Crystal record: CsRbAg2Cd2Se4 (P-4m2)

This crystal was built from CsAgCdTe2 (I-4m2; itself a constructed crystal) by replacing Te by Se, then making a 1 + 1 superlattice of Cs and Rb (001) planes.

Structure relaxed by HSE06 in the program VASP. Relaxed separately: r2SCAN (VASP) and the machine-learned potential MACE-MPA-0+D3(BJ).

Computing times, on virtual CPUs of a shared Intel Xeon server
Method | k-points | One run
HSE06 (VASP) | 4×4×1 | 4.1 min on 6 CPUs
r2SCAN (VASP) | 6×6×2 | 2.5 min on 2 CPUs
MS-PBEl (VASP) | 6×6×2 | 4.6 min on 1 CPU
DD-PBE0 (VASP) | 3×3×1 | 3.3 min on 1 CPU
MACE-MPA-0+D3(BJ) | n/a | under 1 s on 1 CPU
One run is the wall time to compute the 10-atom cell from scratch, at fixed geometry with those k-points, plus any analysis of its bands, orbitals and charges, which differs between methods. One run of DD-PBE0 (VASP) leaves out the run for its permittivity. Semilocal runs correct the energies, forces and stresses of HSE06 (VASP) for a coarse k-mesh, and a single run's time leaves them out.

The HSE06 k-mesh is coarse, which can put its gap about 0.05 eV off.

The crystal is tetragonal (P-4m2). Its primitive cell in fractional coordinates:
a, b, c = 4.419, 4.419, 14.845 Å; α, β, γ = 90°, 90°, 90°
Ag 0 0.5 0.2456
Ag 0.5 0 0.7544
Cd 0.5 0 0.2455
Cd 0 0.5 0.7545
Se 0 0 0.3549
Se 0.5 0.5 0.8644
Se 0.5 0.5 0.1356
Se 0 0 0.6451
Rb 0 0 0
Cs 0.5 0.5 0.5

Property | Method and value
Band gap (eV) | HSE06 gives 1.64, r2SCAN gives 1.14
Formation energy (eV/atom) | HSE06 gives −0.805, r2SCAN gives −0.830, MACE-MPA-0+D3(BJ) gives −0.695
Volume per atom (Å³) | HSE06 gives 28.99, r2SCAN gives 28.52, MACE-MPA-0+D3(BJ) gives 27.79
Bulk modulus (GPa) | MACE-MPA-0+D3(BJ) gives 26
Harmonic-mean electron mass (m_e) | HSE06 gives 0.194, r2SCAN gives 0.189

In HSE06 the gap is nearly direct in this ordered cell; the conduction edge is mainly Se s, Cd s and Se p. LDA in the program GPAW disagrees on the band gap, giving 0.48 eV. Local-orbital LDA in the program SIESTA disagrees on the band gap, giving 0.51 eV. mBJ in the program VASP has no result, as it failed a test of convergence.

At 0 K, MACE-MPA-0+D3(BJ) finds no imaginary vibration in a supercell of 40 atoms.